Relaxed structures: In0.1875Ga0.8125Sb/In0.25Al0.75As on In0.75Ga0.25As(001)

Each layer is strained to the substrate's lattice, and an alloy is one quasirandom cell.

Bulk In0.1875Ga0.8125Sb, strained in its (001) plane (In0.1875Ga0.8125Sb), relaxed in r2SCAN+rVV10:
{"group": "Pmm2", "cell": {"a": 8.453, "b": 8.453, "c": 12.764}, "sites": [["Ga", "1a", 0, 0, 0.0629], ["Ga", "1a", 0, 0, 0.5633], ["Ga", "1b", 0, 0.5, 0.0622], ["Ga", "1b", 0, 0.5, 0.5632], ["Ga", "1d", 0.5, 0.5, 0.0618], ["Ga", "4i", 0.243, 0.2527, 0.3105], ["Ga", "4i", 0.2442, 0.2516, 0.8146], ["In", "1c", 0.5, 0, 0.0629], ["In", "1c", 0.5, 0, 0.562], ["In", "1d", 0.5, 0.5, 0.5622], ["Sb", "2e", 0.238, 0, 0.1922], ["Sb", "2e", 0.2403, 0, 0.6937], ["Sb", "2f", 0.2387, 0.5, 0.6922], ["Sb", "2f", 0.248, 0.5, 0.185], ["Sb", "2g", 0, 0.2497, 0.9413], ["Sb", "2g", 0, 0.2517, 0.4401], ["Sb", "2h", 0.5, 0.2502, 0.4236], ["Sb", "2h", 0.5, 0.2596, 0.9314]]}

A superlattice of the two layers (17 Al, 24 As, 20 Ga, 11 In and 24 Sb atoms), relaxed in r2SCAN:
96
Lattice="8.4527 0 0 0 8.4527 0 0 0 35.8022" pbc="T T T"
Ga 4.273 0.004 0.819
In 8.417 0.004 0.846
Ga 4.265 4.223 0.86
Ga 8.41 4.223 0.854
Sb 2.225 0.004 2.44
Sb 2.127 4.223 2.376
Sb 6.234 0.002 2.53
Sb 6.322 4.225 2.465
Ga 2.174 2.13 3.973
Ga 6.281 2.13 4.038
Ga 2.174 6.323 3.967
Ga 6.28 6.323 4.034
Sb 0.017 2.112 5.449
Sb 0.017 6.341 5.445
Sb 4.21 2.125 5.657
Sb 4.209 6.328 5.654
Ga 4.215 0 7.226
In 0.007 4.227 7.214
Ga 4.215 4.227 7.223
In 0.007 8.452 7.213
Sb 2.195 0 8.895
Sb 6.254 0 8.881
Sb 2.21 4.227 8.88
Sb 6.239 4.227 8.865
Ga 2.166 2.123 10.434
Ga 6.286 2.123 10.43
Ga 2.166 6.33 10.434
Ga 6.286 6.33 10.429
Sb 0.002 2.192 11.909
Sb 0.002 6.261 11.908
Sb 4.224 2.099 12.058
Sb 4.225 6.354 12.057
In 0.011 -0.001 13.586
Ga 4.22 -0.001 13.638
Ga 0.01 4.227 13.562
Ga 4.22 4.227 13.579
Sb 2.125 4.229 15.148
Sb 6.333 4.228 15.114
Sb 6.268 8.452 15.25
Sb 2.19 8.451 15.282
Ga 6.308 2.156 16.724
Ga 6.308 6.297 16.728
Ga 2.156 2.155 16.77
Ga 2.156 6.298 16.778
Sb 8.436 2.213 18.237
Sb 8.434 6.24 18.246
Sb 4.256 2.137 18.354
Sb 4.258 6.317 18.363
Al 4.272 0.005 19.927
In 8.403 0.004 19.887
Al 8.41 4.221 19.931
Al 4.265 4.222 19.962
As 2.202 0.003 21.245
As 2.104 4.223 21.188
As 6.25 0.01 21.432
As 6.344 4.216 21.371
Al 6.327 6.332 22.736
In 2.123 2.126 22.766
Al 6.327 2.122 22.779
In 2.123 6.328 22.757
As 4.322 2.121 24.231
As 8.356 2.111 24.211
As 4.341 6.33 24.191
As 8.337 6.342 24.171
Al 4.269 4.243 25.52
Al 8.401 4.244 25.518
Al 4.273 8.434 25.525
Al 8.404 8.435 25.522
As 2.119 4.324 26.766
As 2.111 8.354 26.785
As 6.324 4.227 26.903
As 6.341 8.452 26.922
In 2.131 2.122 28.234
Al 6.325 2.124 28.242
Al 2.127 6.328 28.222
Al 6.326 6.329 28.238
As 8.443 6.247 29.532
As 8.343 2.205 29.625
As 4.239 6.349 29.607
As 4.339 2.102 29.7
Al 4.268 4.245 30.968
Al 8.399 4.248 30.991
Al 4.276 8.432 31.018
In 8.395 8.428 31.021
As 2.12 4.229 32.197
As 2.21 8.451 32.341
As 6.314 4.25 32.407
As 6.234 8.436 32.549
In 2.144 2.161 33.808
Al 6.308 2.157 33.81
In 2.145 6.293 33.815
Al 6.308 6.3 33.843
As 8.35 2.215 35.2
As 8.357 6.238 35.215
As 4.329 2.137 35.292
As 4.323 6.316 35.309
